Relaxed structures from a DFT study of these cases:
- an O vacancy with added H near the interface of Si4O5N2 on Si(001)
- an O vacancy near the interface of Si4O5N2 on Si(001)

They can include metastable forms and reference structures, such as a clean host or a free molecule. Learned potentials proposed many of the starting structures, and made any amorphous part.

A periodic cell (H7N22O53Si154, charge +1), relaxed in HSE06:
236
Lattice="11.5491 0 0 0 11.5491 0 -0.5436 -0.5228 28.8671" pbc="T T T"
O 10.923 7.278 0.139
O 3.304 11.323 0.344
O 0.399 11.358 0.33
Si 10.308 11.415 0.522
Si 9.308 3.826 0.554
O 5.155 6.037 0.614
Si 4.944 11.249 0.632
Si 2.2 3.573 0.676
Si 4.577 7.545 0.679
Si 5.178 3.293 0.832
Si 9.488 7.443 0.986
Si 2.279 7.594 1.044
Si 1.851 11.358 1.141
Si 9.572 1.79 1.827
O 5.553 8.08 1.868
Si 5.473 5.242 2.049
Si 1.807 5.533 2.05
Si 9.566 9.572 1.969
Si 5.482 1.464 2.14
Si 9.397 5.511 2.213
Si 1.85 1.836 2.251
Si 5.537 9.671 2.302
Si 1.824 9.433 2.402
Si 7.586 1.727 3.268
Si 11.361 1.866 3.426
Si 7.407 5.604 3.412
Si 11.408 5.563 3.436
Si 7.626 9.656 3.396
Si 3.659 5.571 3.525
Si 11.342 9.462 3.532
Si 3.707 1.73 3.649
Si 3.696 9.58 3.759
Si 7.502 3.656 4.739
Si 7.506 7.611 4.702
Si 7.588 -0.058 4.825
Si 11.359 7.502 4.82
Si 11.364 11.458 4.798
Si 3.706 3.696 4.93
Si 11.381 3.712 4.871
Si 3.704 7.524 4.886
Si 3.648 -0.089 5.076
Si 9.41 7.54 6.139
Si 5.67 -0.109 6.241
Si 9.476 -0.092 6.208
Si 1.749 3.696 6.245
Si 5.652 3.686 6.226
Si 9.416 3.713 6.171
Si 1.738 7.543 6.192
Si 5.649 7.564 6.187
Si 1.668 -0.1 6.269
Si 9.419 5.644 7.547
Si 1.708 9.483 7.54
Si 9.445 9.483 7.513
Si 1.723 1.799 7.625
Si 5.636 1.789 7.612
Si 9.452 1.813 7.584
Si 1.746 5.642 7.586
Si 5.652 5.641 7.561
Si 5.625 9.486 7.558
Si 3.681 1.777 8.93
Si 3.699 5.653 8.921
Si 11.354 5.653 8.931
Si 3.65 9.505 8.87
Si 7.543 9.488 8.917
Si 11.356 9.496 8.907
Si 7.543 1.795 8.971
Si 11.362 1.803 8.97
Si 7.536 5.652 8.958
Si 3.659 -0.154 10.274
Si 7.528 -0.153 10.303
Si -0.18 -0.147 10.308
Si -0.178 3.725 10.303
Si 3.686 3.705 10.272
Si 7.53 3.728 10.311
Si -0.177 7.604 10.283
Si 3.658 7.613 10.262
Si 7.531 7.589 10.308
Si 5.573 -0.158 11.635
Si 1.766 3.698 11.641
Si 5.571 7.67 11.629
Si 1.761 -0.157 11.673
Si 9.447 -0.147 11.671
Si 5.592 3.729 11.651
Si 9.454 3.703 11.655
Si 1.744 7.584 11.664
Si 9.469 7.62 11.654
Si 5.505 5.726 12.909
Si 9.519 5.66 12.927
Si 1.742 1.778 13.03
Si 5.593 1.761 12.971
Si 9.415 1.775 13.024
Si 1.751 5.62 12.987
Si 1.799 9.49 13.083
Si 5.619 9.548 13.105
Si 9.437 9.517 13.083
Si 7.51 5.813 14.061
Si -0.211 1.72 14.377
Si 7.474 1.739 14.379
Si 3.702 1.82 14.355
Si -0.151 5.536 14.365
Si 3.635 5.739 14.388
Si -0.16 9.454 14.398
Si 3.717 9.492 14.515
Si 7.544 9.645 14.523
Si 7.296 3.88 15.27
Si 7.493 7.575 15.611
Si 3.68 3.77 15.703
Si -0.115 7.484 15.669
Si -0.224 -0.192 15.793
Si 3.758 -0.05 15.78
Si 11.186 3.59 15.792
Si 3.695 7.573 15.944
Si 7.61 0.005 16.058
Si 9 3.87 16.756
Si 5.625 4.472 16.824
Si 9.443 7.108 16.796
H 1.709 1.754 16.907
Si 1.712 3.445 16.949
Si 1.747 0.144 16.966
Si 5.744 6.833 16.978
Si 1.673 7.411 17.21
Si 5.571 -0.007 17.314
N 9.236 5.441 17.395
Si 9.655 -0.046 17.492
H 1.71 5.953 17.579
O 8.271 2.761 17.784
O 5.344 10.136 18.18
N 5.622 1.362 18.44
O 6.028 3.962 18.359
N 9.775 7.612 18.44
O 9.469 10.202 18.44
O 1.99 3.575 18.533
O 6.259 6.986 18.526
O 10.217 1.097 18.554
Si 6.877 2.603 18.626
Si 9.646 5.979 18.945
Si 1.833 -0.043 19.336
O 11.046 5.337 19.433
Si 1.768 8.365 19.444
Si 9.377 8.923 19.435
O 3.387 8.679 19.465
Si 4.41 9.94 19.518
N 3.54 -0.104 19.593
Si 4.526 1.312 19.814
N 1.024 1.457 19.942
Si 7.113 7.064 19.908
N 1.142 9.98 19.908
N 7.79 8.663 20.019
Si 10.844 1.287 20.059
O 7.387 2.308 20.117
Si 1.911 2.993 20.063
N 8.441 5.911 20.124
O 1.277 7.084 20.418
N 3.464 2.497 20.605
Si 0.401 5.685 20.736
O 7.537 -0.31 20.815
O 10.382 9.005 20.752
O 5.389 9.691 20.773
O 10.612 -0.047 20.92
O 10.141 2.459 20.925
O 1.314 4.296 20.911
H 6.11 6.853 20.953
Si 6.989 9.737 21.07
Si -0.073 10.158 21.141
Si 7.037 1.176 21.247
N 5.356 1.143 21.349
Si 9.004 5.649 21.728
N 10.751 5.889 21.991
H 2.912 0.48 22.098
Si 3.876 1.581 22.102
O 8.636 4.153 22.21
Si 9.242 2.665 22.287
O 7.978 1.654 22.465
O 8.084 6.704 22.539
O 7.274 9.263 22.598
O 0.641 10.33 22.596
Si 7.208 7.811 23.319
O 5.627 7.415 23.371
O 10.148 2.451 23.59
O 3.95 2.029 23.659
H 1.249 4.74 23.71
Si 10.956 6.175 23.693
O 10.79 7.756 24.045
Si 1.028 10.862 24.119
H 7.067 4.372 24.34
N 0.847 5.464 24.288
O 3.23 8.076 24.34
O 2.515 -0.067 24.37
O 9.632 5.552 24.415
O 0.031 0.511 24.523
Si 4.707 7.503 24.701
Si 3.585 1.027 24.934
Si 10.505 1.636 24.938
N 7.821 7.749 24.914
N 0.884 9.468 25.095
N 7.109 4.952 25.164
Si 8.38 6.089 25.302
Si 10.909 8.746 25.333
O 4.915 0.254 25.428
O 4.609 6.021 25.384
Si 2.195 8.482 25.541
O 9.789 9.896 25.459
O 9.238 0.899 25.621
N 5.372 8.616 25.832
Si 1.34 5.531 25.947
O -0.474 2.72 25.978
Si 7.053 8.83 26.04
N 7.274 10.551 26.041
O 3.044 1.942 26.148
Si 5.741 5.14 26.174
O 1.808 7.055 26.205
Si 8.906 11.002 26.268
O 2.468 4.45 26.369
Si 5.928 -0.088 26.667
O 10.905 7.885 26.693
O 2.949 9.354 26.66
N 5.098 3.673 26.802
N 8.875 6.157 26.922
Si 3.403 3.29 27.016
N -0.006 5.225 26.983
Si 4.445 9.096 27.184
O 6.471 1.295 27.312
Si -0.395 3.585 27.337
O 6.307 6.023 27.423
Si 10.465 6.493 27.405
O 7.458 8.372 27.548
Si 6.065 2.748 27.941
Si 7.64 6.79 27.936
N 5.088 10.535 27.889
O 9.228 11.001 27.859
O 4.376 7.899 28.249
O 0.697 2.844 28.252
O 9.848 3.549 28.252
O 7.408 3.428 28.521
H 1.215 7.298 28.553
N 3.18 3.006 28.732

A periodic cell (H7N22O53Si154, net moment 1 μB), relaxed in HSE06:
236
Lattice="11.5491 0 0 0 11.5491 0 -0.5436 -0.5228 28.8671" pbc="T T T"
O 10.908 7.293 0.162
O 3.3 11.319 0.343
O 0.389 11.351 0.323
Si 10.297 11.42 0.516
Si 9.295 3.839 0.588
O 5.153 6.031 0.613
Si 4.941 11.251 0.633
Si 2.195 3.563 0.652
Si 4.574 7.538 0.676
Si 5.185 3.294 0.829
Si 9.467 7.448 1.001
Si 2.274 7.581 1.04
Si 1.842 11.349 1.134
Si 9.565 1.788 1.83
O 5.556 8.075 1.858
Si 1.796 5.518 2.039
Si 9.554 9.576 1.971
Si 5.482 1.462 2.134
Si 5.466 5.238 2.053
Si 1.841 1.83 2.235
Si 9.372 5.519 2.237
Si 5.533 9.665 2.3
Si 1.817 9.421 2.392
Si 7.582 1.716 3.269
Si 11.36 1.856 3.421
Si 7.388 5.6 3.432
Si 11.401 5.552 3.434
Si 7.618 9.649 3.398
Si 3.647 5.556 3.52
Si 11.338 9.448 3.523
Si 3.699 1.722 3.635
Si 3.688 9.563 3.749
Si 7.499 3.641 4.742
Si 7.499 7.606 4.713
Si 7.586 -0.069 4.825
Si 11.358 7.49 4.817
Si 11.369 11.443 4.786
Si 3.705 3.679 4.925
Si 11.381 3.698 4.868
Si 3.7 7.509 4.882
Si 3.645 11.446 5.058
Si 9.411 7.522 6.139
Si 1.75 3.676 6.242
Si 5.65 3.662 6.226
Si 9.418 3.69 6.169
Si 1.738 7.525 6.191
Si 5.643 7.548 6.191
Si 5.662 11.42 6.226
Si 9.485 11.435 6.194
Si 1.671 11.428 6.257
Si 9.425 5.62 7.543
Si 1.716 9.466 7.536
Si 9.454 9.468 7.507
Si 1.73 1.772 7.616
Si 5.635 1.756 7.603
Si 9.464 1.781 7.573
Si 1.752 5.621 7.582
Si 5.655 5.619 7.557
Si 5.623 9.474 7.555
Si 3.685 1.743 8.925
Si 7.551 1.741 8.946
Si 3.705 5.625 8.919
Si 11.361 5.624 8.927
Si 3.655 9.486 8.871
Si 7.55 9.474 8.904
Si 11.366 9.474 8.903
Si 11.373 1.769 8.963
Si 7.542 5.62 8.952
Si -0.164 -0.175 10.311
Si 3.668 -0.18 10.285
Si 7.542 -0.184 10.317
Si -0.163 3.688 10.293
Si 3.693 3.669 10.261
Si 7.541 3.666 10.27
Si -0.162 7.578 10.274
Si 3.669 7.588 10.255
Si 7.545 7.574 10.281
Si 9.453 3.636 11.616
Si 1.779 3.657 11.637
Si 5.617 3.663 11.613
Si 5.595 7.647 11.606
Si 9.477 7.597 11.63
Si 1.772 -0.184 11.687
Si 5.582 -0.187 11.652
Si 9.471 -0.179 11.685
Si 1.759 7.548 11.658
Si 9.506 5.607 12.843
Si 5.563 5.671 12.823
Si 1.754 1.748 13.049
Si 5.587 1.733 12.995
Si 9.453 1.745 13.04
Si 1.772 5.581 12.974
Si 1.812 9.45 13.083
Si 5.625 9.506 13.114
Si 9.468 9.474 13.091
Si 7.534 5.773 14.023
Si -0.194 5.451 14.27
Si 3.729 5.642 14.292
Si -0.181 1.691 14.424
Si 7.495 1.72 14.369
Si 3.697 1.772 14.401
Si -0.129 9.4 14.425
Si 3.717 9.441 14.529
Si 7.565 9.621 14.517
Si 7.352 3.859 15.267
Si -0.079 7.357 15.594
Si 7.549 7.538 15.579
Si 3.669 3.75 15.703
Si -0.18 -0.238 15.812
Si 3.723 -0.112 15.813
Si -0.267 3.593 15.808
Si 3.771 7.438 15.85
Si 7.623 -0.008 16.051
Si 9.076 3.868 16.743
Si 5.648 4.436 16.779
Si 1.783 6.628 16.805
Si 9.499 7.088 16.784
Si 5.803 6.784 16.938
Si 1.741 0.179 17.041
H 1.73 1.678 17.011
Si 1.743 4.24 16.978
Si 5.571 -0.018 17.296
N 9.285 5.435 17.416
Si 9.678 -0.028 17.477
O 8.309 2.76 17.76
O 5.34 10.136 18.186
O 6.056 3.954 18.329
N 5.647 1.361 18.416
N 9.765 7.643 18.429
H 1.079 8.244 18.366
O 10.244 1.123 18.536
O 1.997 3.698 18.513
O 6.292 6.969 18.497
O 9.455 10.243 18.451
Si 6.91 2.599 18.59
Si 9.681 6.013 18.953
Si 1.831 0.019 19.396
O 3.306 8.741 19.429
Si 9.37 8.957 19.427
O 11.105 5.441 19.46
Si 4.379 9.969 19.503
N 3.552 -0.055 19.596
Si 1.697 8.509 19.676
Si 4.54 1.355 19.782
Si 7.129 7.065 19.884
Si 10.853 1.371 20.039
N 1.029 1.547 19.96
Si 1.928 3.084 20.012
N 7.783 8.671 20.015
O 7.413 2.304 20.088
N 8.472 5.931 20.133
N 1.186 10.12 20.169
N 3.48 2.554 20.564
O 1.313 7.156 20.587
O 7.507 -0.312 20.817
Si 0.435 5.743 20.789
O 10.365 9.093 20.755
O 5.356 9.677 20.761
O 10.56 0.07 20.943
O 10.137 2.554 20.891
O 1.346 4.358 20.937
H 6.125 6.843 20.927
Si 6.957 9.736 21.055
Si 7.038 1.19 21.225
Si -0.149 10.278 21.23
N 5.36 1.191 21.332
Si 9.011 5.665 21.739
N 10.751 5.909 22.023
H 2.892 0.546 22.076
Si 3.873 1.635 22.064
O 8.633 4.176 22.243
Si 9.248 2.687 22.265
O 7.99 1.667 22.438
O 8.081 6.711 22.554
O 7.243 9.266 22.59
O 0.445 10.428 22.736
Si 7.195 7.818 23.316
O 5.615 7.414 23.378
O 3.953 2.054 23.638
O 10.162 2.428 23.564
H 1.254 4.757 23.731
Si 10.957 6.189 23.717
O 10.805 7.769 24.086
Si 0.985 10.925 24.206
H 7.069 4.398 24.339
N 0.848 5.475 24.313
O 2.498 -0.035 24.363
O 9.635 5.567 24.441
O 3.217 8.093 24.353
O 0.056 0.588 24.71
Si 4.695 7.512 24.704
Si 3.579 1.056 24.909
N 7.814 7.766 24.914
Si 10.459 1.685 24.965
N 0.878 9.504 25.149
N 7.107 4.97 25.169
Si 8.376 6.11 25.31
O 4.897 0.27 25.424
O 4.599 6.032 25.392
Si 10.905 8.772 25.361
O 9.78 9.923 25.459
O 9.184 0.926 25.612
Si 2.19 8.51 25.558
N 5.365 8.622 25.835
O 10.94 2.816 25.998
Si 1.339 5.557 25.967
Si 7.045 8.84 26.04
N 7.259 10.56 26.038
O 3.04 1.975 26.124
Si 5.738 5.154 26.176
O 1.798 7.084 26.221
Si 8.886 11.023 26.263
O 2.47 4.481 26.393
Si 5.911 -0.079 26.659
O 10.886 7.927 26.732
O 2.953 9.375 26.673
N 5.099 3.686 26.803
N 8.871 6.178 26.931
Si 3.403 3.304 27.013
N -0.002 5.267 27.011
Si 4.447 9.101 27.191
O 6.457 1.302 27.306
Si -0.411 3.635 27.366
O 6.302 6.034 27.428
Si 10.457 6.524 27.426
O 7.448 8.386 27.551
Si 6.071 2.757 27.936
Si 7.632 6.805 27.943
N 5.088 10.54 27.891
O 9.216 11.023 27.854
O 0.716 2.848 28.202
O 4.37 7.898 28.247
O 9.894 3.626 28.363
O 7.436 3.418 28.489
H 1.214 7.287 28.549
N 3.186 2.999 28.727

A periodic cell (H7N22O53Si154, net moment 1 μB), relaxed in HSE06:
236
Lattice="11.5491 0 0 0 11.5491 0 -0.5436 -0.5228 28.8671" pbc="T T T"
O 10.918 7.28 0.14
O 3.302 11.323 0.343
O 0.396 11.358 0.329
Si 10.304 11.417 0.522
Si 9.306 3.83 0.561
O 5.153 6.038 0.615
Si 4.943 11.251 0.632
Si 2.199 3.574 0.667
Si 4.576 7.546 0.679
Si 5.179 3.296 0.83
Si 9.482 7.446 0.986
Si 2.277 7.596 1.043
Si 1.848 11.36 1.14
Si 9.569 1.791 1.828
O 5.551 8.082 1.867
Si 1.803 5.533 2.045
Si 9.562 9.574 1.97
Si 5.481 1.466 2.137
Si 5.47 5.243 2.052
Si 1.847 1.838 2.246
Si 9.391 5.516 2.217
Si 5.535 9.673 2.304
Si 1.822 9.435 2.403
Si 7.583 1.729 3.269
Si 11.36 1.868 3.424
Si 7.402 5.607 3.417
Si 11.406 5.565 3.435
Si 7.623 9.659 3.399
Si 3.654 5.572 3.525
Si 11.34 9.464 3.533
Si 3.703 1.733 3.646
Si 3.694 9.582 3.761
Si 7.5 3.658 4.741
Si 7.503 7.614 4.707
Si 7.585 -0.055 4.828
Si 11.363 -0.088 4.8
Si 11.357 7.503 4.821
Si 3.702 3.696 4.928
Si 11.38 3.714 4.869
Si 3.701 7.525 4.888
Si 3.646 -0.085 5.076
Si 9.408 7.541 6.142
Si 5.666 -0.103 6.243
Si 9.475 -0.087 6.21
Si 1.747 3.697 6.246
Si 5.647 3.688 6.225
Si 9.416 3.714 6.17
Si 1.736 7.545 6.196
Si 5.646 7.566 6.191
Si 1.667 -0.097 6.271
Si 9.42 5.643 7.548
Si 1.707 9.486 7.542
Si 9.444 9.487 7.514
Si 1.721 1.802 7.629
Si 5.632 1.794 7.615
Si 9.452 1.817 7.588
Si 1.745 5.642 7.588
Si 5.649 5.64 7.563
Si 5.621 9.491 7.559
Si 3.678 1.782 8.937
Si 3.697 5.653 8.925
Si 11.354 5.653 8.935
Si 3.648 9.51 8.874
Si 7.541 9.493 8.915
Si 11.355 9.501 8.909
Si 7.541 1.801 8.972
Si 11.362 1.807 8.976
Si 7.536 5.645 8.957
Si 3.656 -0.15 10.281
Si -0.178 -0.143 10.313
Si 7.527 -0.145 10.301
Si -0.177 3.728 10.313
Si 3.683 3.709 10.282
Si 7.53 3.728 10.323
Si -0.177 7.607 10.283
Si 3.654 7.615 10.263
Si 7.529 7.586 10.293
Si 5.575 -0.152 11.636
Si 9.46 7.616 11.641
Si 5.576 7.665 11.617
Si 1.76 -0.151 11.685
Si 9.444 -0.141 11.67
Si 1.765 3.703 11.657
Si 5.589 3.728 11.663
Si 9.457 3.7 11.669
Si 1.742 7.592 11.669
Si 5.499 5.733 12.911
Si 9.522 5.668 12.928
Si 1.744 1.783 13.047
Si 5.581 1.758 12.987
Si 9.432 1.768 13.042
Si 1.747 5.633 12.997
Si 1.796 9.495 13.094
Si 5.623 9.541 13.087
Si 9.427 9.511 13.062
Si 7.509 5.816 14.058
Si -0.198 1.73 14.411
Si 7.476 1.741 14.377
Si 3.697 1.835 14.385
Si -0.158 5.551 14.377
Si 3.635 5.755 14.396
Si -0.186 9.468 14.385
Si 3.738 9.508 14.505
Si 7.542 9.644 14.511
Si 7.299 3.883 15.27
Si 7.496 7.578 15.609
Si 3.642 3.798 15.71
Si -0.11 7.512 15.666
Si -0.192 -0.205 15.8
Si 3.738 -0.056 15.789
Si 11.224 3.616 15.804
Si 3.693 7.599 15.941
Si 7.611 0.002 16.052
Si 9.021 3.871 16.739
Si 5.611 4.469 16.806
Si 9.451 7.114 16.792
H 1.756 1.779 16.935
Si 1.723 3.301 16.972
Si 5.739 6.832 16.965
Si 1.774 11.175 16.988
Si 1.674 7.466 17.215
Si 5.564 -0.017 17.303
N 9.238 5.446 17.388
Si 9.669 -0.056 17.476
H 1.699 6.007 17.573
O 8.273 2.768 17.768
O 5.352 10.129 18.183
O 6.024 3.96 18.343
N 5.626 1.356 18.43
N 9.779 7.612 18.443
O 9.47 10.199 18.436
O 10.201 1.093 18.547
O 6.259 6.981 18.517
Si 6.878 2.604 18.606
O 1.987 3.654 18.55
Si 9.648 5.976 18.938
Si 1.832 -0.076 19.302
O 11.037 5.327 19.442
Si 9.38 8.925 19.433
Si 1.77 8.368 19.452
O 3.394 8.668 19.492
Si 4.407 9.938 19.514
N 3.542 -0.105 19.591
Si 4.523 1.309 19.797
N 1.033 1.451 19.899
Si 7.112 7.064 19.894
Si 10.858 1.285 20.036
Si 1.91 3 20.037
N 7.789 8.661 20.013
N 1.153 9.966 19.967
O 7.39 2.312 20.102
N 8.44 5.912 20.12
O 1.281 7.072 20.425
N 3.462 2.496 20.596
Si 0.409 5.674 20.731
O 7.541 -0.31 20.811
O 10.365 9.015 20.765
O 5.39 9.695 20.774
O 10.622 -0.037 20.919
O 10.154 2.458 20.91
O 1.305 4.281 20.934
H 6.116 6.854 20.947
Si 6.989 9.738 21.058
Si 7.038 1.179 21.228
Si -0.079 10.161 21.154
N 5.359 1.146 21.338
Si 9.008 5.646 21.718
N 10.752 5.891 21.991
H 2.915 0.475 22.097
Si 3.875 1.581 22.083
O 8.649 4.15 22.207
Si 9.252 2.658 22.265
O 7.983 1.654 22.447
O 8.085 6.688 22.55
O 7.277 9.259 22.59
O 0.601 10.338 22.63
Si 7.211 7.808 23.309
O 5.628 7.414 23.372
O 3.95 2.026 23.648
O 10.151 2.437 23.578
H 1.302 4.802 23.684
Si 10.957 6.176 23.686
O 10.788 7.758 24.049
Si 1.02 10.868 24.134
H 7.066 4.384 24.33
N 0.847 5.468 24.291
O 3.228 8.075 24.346
O 2.512 -0.069 24.376
O 9.642 5.552 24.427
O 0.038 0.52 24.568
Si 4.707 7.504 24.698
Si 3.585 1.03 24.922
Si 10.495 1.642 24.936
N 7.82 7.751 24.909
N 0.883 9.47 25.11
N 7.112 4.952 25.163
Si 8.382 6.093 25.297
Si 10.908 8.747 25.334
O 4.913 0.256 25.427
O 4.61 6.022 25.384
Si 2.194 8.483 25.547
O 9.787 9.897 25.462
O 9.227 0.902 25.619
N 5.372 8.616 25.831
Si 1.34 5.535 25.946
O 11.044 2.736 25.98
Si 7.053 8.83 26.034
N 7.272 10.552 26.04
O 3.047 1.947 26.139
Si 5.744 5.141 26.171
O 1.811 7.056 26.216
Si 8.904 11.005 26.266
O 2.469 4.455 26.37
Si 5.925 -0.087 26.664
O 10.902 7.889 26.698
O 2.951 9.355 26.664
N 5.1 3.675 26.799
N 8.874 6.159 26.92
Si 3.404 3.291 27.01
N -0.005 5.232 26.984
Si 4.448 9.095 27.184
O 6.468 1.295 27.312
Si -0.398 3.593 27.339
O 6.307 6.022 27.423
Si 10.463 6.496 27.405
O 7.457 8.374 27.544
Si 6.066 2.749 27.938
Si 7.639 6.792 27.933
N 5.089 10.535 27.889
O 9.225 11.005 27.858
O 0.703 2.844 28.237
O 4.379 7.898 28.249
O 9.859 3.566 28.275
O 7.415 3.425 28.512
H 1.213 7.305 28.554
N 3.182 3.006 28.727

A periodic cell (H7N22O53Si154, charge -1), relaxed in HSE06:
236
Lattice="11.5491 0 0 0 11.5491 0 -0.5436 -0.5228 28.8671" pbc="T T T"
O 10.902 7.291 0.155
O 0.385 11.347 0.32
O 3.295 11.315 0.341
Si 10.292 11.416 0.513
Si 2.19 3.559 0.646
Si 9.29 3.834 0.586
O 5.146 6.028 0.611
Si 4.936 11.247 0.632
Si 4.568 7.536 0.676
Si 5.178 3.29 0.825
Si 9.463 7.444 0.997
Si 2.269 7.577 1.041
Si 1.837 11.346 1.133
Si 9.56 1.784 1.829
O 5.554 8.074 1.853
Si 1.792 5.512 2.038
Si 9.549 9.573 1.97
Si 5.477 1.46 2.132
Si 5.46 5.233 2.051
Si 1.837 1.827 2.232
Si 9.366 5.516 2.235
Si 5.529 9.663 2.3
Si 1.812 9.418 2.392
Si 7.577 1.714 3.269
Si 11.356 1.853 3.42
Si 11.396 5.548 3.434
Si 7.382 5.597 3.432
Si 7.614 9.646 3.399
Si 3.643 5.552 3.521
Si 11.333 9.446 3.524
Si 3.695 1.719 3.634
Si 3.685 9.56 3.75
Si 7.495 3.639 4.745
Si 7.495 7.603 4.715
Si 7.582 -0.072 4.826
Si 11.354 7.487 4.819
Si 11.365 11.44 4.788
Si 3.701 3.675 4.927
Si 11.377 3.695 4.87
Si 3.697 7.506 4.884
Si 3.641 11.444 5.058
Si 9.407 7.52 6.143
Si 1.747 3.673 6.245
Si 5.646 3.659 6.229
Si 9.414 3.688 6.173
Si 1.734 7.524 6.194
Si 5.64 7.547 6.195
Si 5.658 11.418 6.229
Si 9.481 11.434 6.196
Si 1.668 11.427 6.26
Si 9.422 5.619 7.548
Si 1.713 9.466 7.54
Si 9.451 9.468 7.512
Si 1.727 1.77 7.621
Si 5.632 1.753 7.609
Si 9.461 1.778 7.578
Si 1.749 5.619 7.585
Si 5.652 5.617 7.561
Si 5.62 9.474 7.559
Si 3.682 1.743 8.932
Si 3.702 5.625 8.924
Si 11.359 5.624 8.932
Si 3.652 9.486 8.877
Si 7.547 9.475 8.911
Si 11.363 9.475 8.908
Si 7.548 1.736 8.953
Si 11.37 1.769 8.969
Si 7.539 5.617 8.958
Si -0.165 -0.175 10.319
Si 3.664 -0.181 10.294
Si 7.539 -0.185 10.333
Si -0.164 3.689 10.298
Si 3.691 3.67 10.268
Si 7.539 3.662 10.275
Si -0.163 7.579 10.28
Si 3.665 7.588 10.262
Si 7.542 7.573 10.285
Si 9.451 3.641 11.622
Si 1.777 3.663 11.646
Si 5.616 3.665 11.619
Si 5.592 7.646 11.611
Si 9.474 7.596 11.634
Si 1.769 -0.186 11.7
Si 5.574 -0.188 11.668
Si 9.473 -0.181 11.699
Si 1.756 7.549 11.667
Si 5.555 5.671 12.831
Si 9.512 5.61 12.852
Si 5.573 1.738 13.007
Si 9.461 1.751 13.047
Si 1.771 5.584 12.986
Si 1.753 1.752 13.055
Si 1.808 9.448 13.099
Si 5.611 9.499 13.127
Si 9.477 9.467 13.102
Si 7.533 5.782 14.023
Si -0.195 5.478 14.285
Si 3.729 5.662 14.302
Si -0.175 1.715 14.441
Si 7.496 1.73 14.362
Si 3.685 1.798 14.424
Si -0.128 9.36 14.449
Si 7.564 9.609 14.513
Si 3.711 9.406 14.553
Si 7.347 3.867 15.265
Si 7.549 7.535 15.594
Si 3.628 3.788 15.724
Si 0.013 7.333 15.658
Si -0.175 -0.244 15.794
Si 3.718 -0.119 15.801
Si -0.234 3.627 15.825
Si 3.662 7.404 15.893
Si 7.63 -0.007 16.032
Si 9.089 3.871 16.722
Si 5.634 4.45 16.766
Si 9.534 7.094 16.763
Si 5.758 6.805 16.918
Si 1.739 0.163 17.035
H 1.728 1.661 17.036
Si 1.74 4.42 17.023
Si 1.742 6.856 17.213
Si 5.578 -0.011 17.268
N 9.281 5.438 17.399
Si 9.688 -0.035 17.457
O 8.31 2.765 17.744
O 5.378 10.138 18.161
O 6.053 3.959 18.317
N 5.653 1.361 18.399
N 9.774 7.633 18.426
O 9.475 10.238 18.44
O 10.241 1.126 18.515
O 1.991 3.687 18.501
O 6.269 6.976 18.485
Si 6.911 2.608 18.57
Si 9.672 6.004 18.937
Si 1.833 -0.041 19.38
O 3.359 8.739 19.446
Si 9.385 8.948 19.412
O 11.063 5.384 19.473
Si 4.424 9.97 19.476
N 3.564 -0.072 19.573
Si 4.54 1.346 19.757
N 1.038 1.511 19.941
Si 7.12 7.074 19.855
Si 10.863 1.363 20.011
Si 1.923 3.058 19.985
N 7.79 8.672 19.992
O 7.415 2.309 20.072
N 8.455 5.932 20.119
N 1.2 10.066 20.191
Si 2.096 8.557 20.493
N 3.478 2.536 20.55
O 1.3 7.089 20.58
O 7.539 -0.306 20.811
Si 0.423 5.699 20.775
O 10.335 9.094 20.77
O 5.389 9.709 20.753
O 10.56 0.061 20.908
O 10.147 2.54 20.881
O 1.325 4.31 20.937
H 6.13 6.867 20.918
Si 6.987 9.74 21.039
Si 7.044 1.191 21.203
Si -0.163 10.27 21.211
N 5.366 1.182 21.312
Si 9.001 5.655 21.716
H 2.643 8.654 21.852
Si 3.876 1.618 22.039
N 10.739 5.889 22.018
H 2.907 0.518 22.063
Si 9.251 2.679 22.245
O 8.631 4.166 22.229
O 7.989 1.667 22.425
O 8.077 6.686 22.564
O 7.263 9.257 22.578
O 0.403 10.428 22.738
Si 7.199 7.812 23.301
O 5.613 7.419 23.375
O 3.95 2.038 23.62
O 10.158 2.418 23.555
H 1.29 4.796 23.705
Si 10.947 6.176 23.703
O 10.793 7.758 24.077
Si 0.97 10.918 24.194
H 7.066 4.394 24.333
N 0.841 5.47 24.308
O 2.485 -0.044 24.355
O 3.215 8.083 24.361
O 9.638 5.556 24.454
O 0.052 0.583 24.722
Si 4.696 7.509 24.701
Si 3.572 1.048 24.891
N 7.808 7.759 24.909
Si 10.451 1.68 24.956
N 0.871 9.495 25.14
N 7.105 4.961 25.167
Si 8.373 6.105 25.303
Si 10.898 8.763 25.348
O 4.887 0.259 25.418
O 4.6 6.026 25.386
O 9.774 9.916 25.455
O 9.176 0.92 25.606
Si 2.182 8.503 25.558
N 5.361 8.618 25.834
O 10.925 2.812 25.995
Si 1.332 5.552 25.96
Si 7.042 8.834 26.033
N 7.253 10.555 26.034
O 3.038 1.972 26.108
Si 5.736 5.148 26.171
O 1.793 7.078 26.224
Si 8.882 11.018 26.256
O 2.465 4.477 26.388
Si 5.902 -0.085 26.652
O 10.879 7.921 26.723
O 2.946 9.371 26.672
N 5.095 3.681 26.798
N 8.863 6.173 26.928
Si 3.398 3.298 27.003
N -0.008 5.262 27.006
Si 4.44 9.096 27.188
O 6.447 1.296 27.299
Si -0.419 3.631 27.36
O 6.297 6.028 27.425
Si 10.45 6.519 27.419
O 7.443 8.382 27.547
O 9.213 11.019 27.849
Si 6.064 2.751 27.931
Si 7.626 6.8 27.939
N 5.082 10.536 27.888
O 0.71 2.844 28.196
O 4.363 7.893 28.244
O 9.89 3.625 28.363
O 7.432 3.408 28.484
H 1.21 7.282 28.549
N 3.181 2.992 28.718
